Crystal record: AuAg2Sn2 (Pmma)

This crystal was built from CuCo2Sn2 (Pmma; itself a constructed crystal) by replacing Cu by Au, then replacing Co by Ag.

Structure relaxed by r2SCAN in the program VASP. Relaxed separately: PBEsol (VASP) and the machine-learned potential PET-OMat-S.

Computing times, on virtual CPUs of a shared Intel Xeon server
Method | k-points | One run
r2SCAN (VASP) | 6×8×5 | 2.6 min on 12 CPUs
PBEsol (VASP) | 6×8×5 | 2.6 min on 2 CPUs
TM (VASP) | 6×8×5 | 3 min on 8 CPUs
SCAN (VASP) | 6×8×5 | 5.2 min on 4 CPUs
PET-OMat-S | n/a | under 1 s on 1 CPU
One run is the wall time to compute the 10-atom cell from scratch, at fixed geometry with those k-points, plus any analysis of its bands, orbitals and charges, which differs between methods.

A machine-learned potential finds that this structure, once disturbed, distorts and gains at least 19 meV per atom. The density of states is a broadened average over interpolated bands, and can be 20% or more from the value at the Fermi level itself.

Method | Formation energy (eV/atom) | Volume per atom (Å³) | Density of states at E_F (states/eV per atom)
r2SCAN | 0.076 | 22.04 | 0.32
PBEsol | −0.009 | 20.94 | 0.38
PET-OMat-S | −0.004 | 22.37 | n/a

It has no band gap in r2SCAN.

At 0 K, PET-OMat-S finds almost no stiffness against one strain. In r2SCAN it is unstable against its elements.

The crystal is orthorhombic (Pmma). Its primitive cell in POSCAR format:
AuAg2Sn2
1.0
0 0 5.6418
4.5706 0 0
0 8.5481 0
Ag Au Sn
4 2 4
Direct
0.5 0 0
0 0 0
0.75 0 0.307
0.25 0 0.693
0.5 0.5 0.5
0 0.5 0.5
0.75 0 0.6537
0.25 0 0.3463
0.75 0.5 0.1067
0.25 0.5 0.8933